Relaxed point defects in TlV4O10 (C2/m)

Each is one defect in a periodic cell, named by the atoms that it adds and removes. Nearby atoms may have rearranged, and its site needn't be the most stable one. Unless it was free, the lattice is the bulk crystal's, which may come from another functional.

One O vacancy (O79Tl8V32, net moment 2 μB), relaxed in r2SCAN+U:
119
Lattice="11.5888 -3.6409 -0.03 1.8236 -7.2927 -9.6584 5.4801 -7.2847 -28.9795" pbc="T T T"
V 17.234 -16.408 -35.317
V 11.43 -14.587 -35.313
O 13.075 -14.595 -34.727
O 7.282 -12.762 -34.7
O 17.034 -16.408 -32.903
O 11.235 -14.6 -32.888
O 14.947 -14.632 -32.702
O 9.166 -12.793 -32.696
O 13.358 -12.783 -32.566
O 7.571 -10.939 -32.569
V 12.934 -14.583 -32.315
V 7.159 -12.753 -32.299
V 15.32 -12.758 -32.267
V 9.526 -10.913 -32.269
O 12.748 -14.596 -30.731
O 15.534 -12.756 -30.681
O 6.967 -12.742 -30.715
O 9.752 -10.914 -30.687
O 12.787 -10.901 -30.715
O 6.974 -9.144 -30.666
Tl 17.045 -14.595 -29.003
Tl 11.238 -12.735 -29.021
Tl 16.964 -10.964 -28.967
O 9.802 -10.865 -27.266
O 12.832 -10.904 -27.279
O 15.65 -12.678 -27.244
O 6.991 -9.085 -27.219
V 15.404 -12.761 -25.662
V 9.608 -10.928 -25.684
V 13.016 -10.927 -25.698
V 7.211 -9.114 -25.646
O 14.973 -10.95 -25.38
O 9.172 -9.131 -25.372
O 13.371 -12.707 -25.314
O 7.609 -10.908 -25.297
O 13.383 -9.161 -25.254
O 7.577 -7.343 -25.23
O 11.298 -10.924 -25.087
O 5.503 -9.165 -24.99
O 15.181 -12.785 -23.245
O 9.467 -10.948 -23.224
O 11.556 -12.785 -22.962
O 13.128 -10.935 -23.025
O 7.331 -9.124 -22.949
O 11.542 -9.119 -22.906
O 5.739 -7.259 -22.89
V 13.544 -12.776 -22.649
V 11.099 -10.963 -22.646
V 5.366 -9.142 -22.554
V 13.499 -9.124 -22.643
V 7.682 -7.3 -22.621
V 7.695 -11.004 -22.54
O 13.701 -12.797 -21.062
O 10.953 -10.981 -21.055
O 13.698 -9.12 -21.066
O 7.959 -11.087 -20.969
O 5.144 -9.092 -20.969
O 7.895 -7.267 -21.045
Tl 9.474 -9.143 -19.334
Tl 3.695 -7.284 -19.315
O 13.704 -9.128 -17.793
O 10.953 -7.188 -17.759
O 10.966 -11.085 -17.668
O 7.952 -7.358 -17.668
O 5.203 -5.453 -17.745
O 5.182 -9.196 -17.592
V 13.43 -9.125 -16.212
V 11.186 -7.264 -16.177
V 5.471 -5.474 -16.165
V 11.186 -10.984 -16.094
V 7.799 -7.317 -16.077
V 5.397 -9.129 -16.017
O 13.124 -11.005 -15.831
O 11.474 -9.167 -15.831
O 7.364 -9.149 -15.755
O 13.125 -7.233 -15.839
O 7.404 -5.458 -15.838
O 5.778 -7.348 -15.695
O 9.438 -7.298 -15.492
O 3.655 -5.479 -15.444
O 13.301 -9.12 -13.77
O 7.612 -7.327 -13.614
V 3.585 -5.479 -13.645
O 5.619 -5.531 -13.571
O 11.291 -10.902 -13.382
O 5.484 -9.027 -13.355
O 11.292 -7.308 -13.409
O 9.742 -9.094 -13.289
O 3.882 -7.194 -13.063
V 11.723 -9.126 -13.017
V 5.902 -7.261 -12.976
V 9.302 -7.295 -13.026
O 3.864 -3.812 -13.044
O 11.996 -9.102 -11.441
O 9.119 -7.292 -11.442
O 6.135 -7.191 -11.406
Tl 7.638 -9.109 -9.675
Tl 13.367 -7.27 -9.643
Tl 7.67 -5.516 -9.638
O 9.151 -7.319 -7.97
O 11.916 -9.126 -7.932
O 6.105 -7.314 -7.925
O 11.957 -5.562 -7.938
O 3.337 -5.469 -7.949
O 6.12 -3.677 -7.923
V 9.361 -7.314 -6.384
V 3.571 -5.478 -6.367
V 11.752 -5.498 -6.352
V 5.957 -3.67 -6.336
O 11.315 -7.291 -6.052
O 5.52 -5.465 -6.057
O 9.728 -5.463 -5.928
O 3.942 -3.611 -5.897
O 7.653 -3.686 -5.78
O 1.857 -1.804 -5.729
O 11.611 -5.453 -3.909
O 5.827 -3.625 -3.919
V 7.467 -3.638 -3.327
V 1.661 -1.818 -3.273
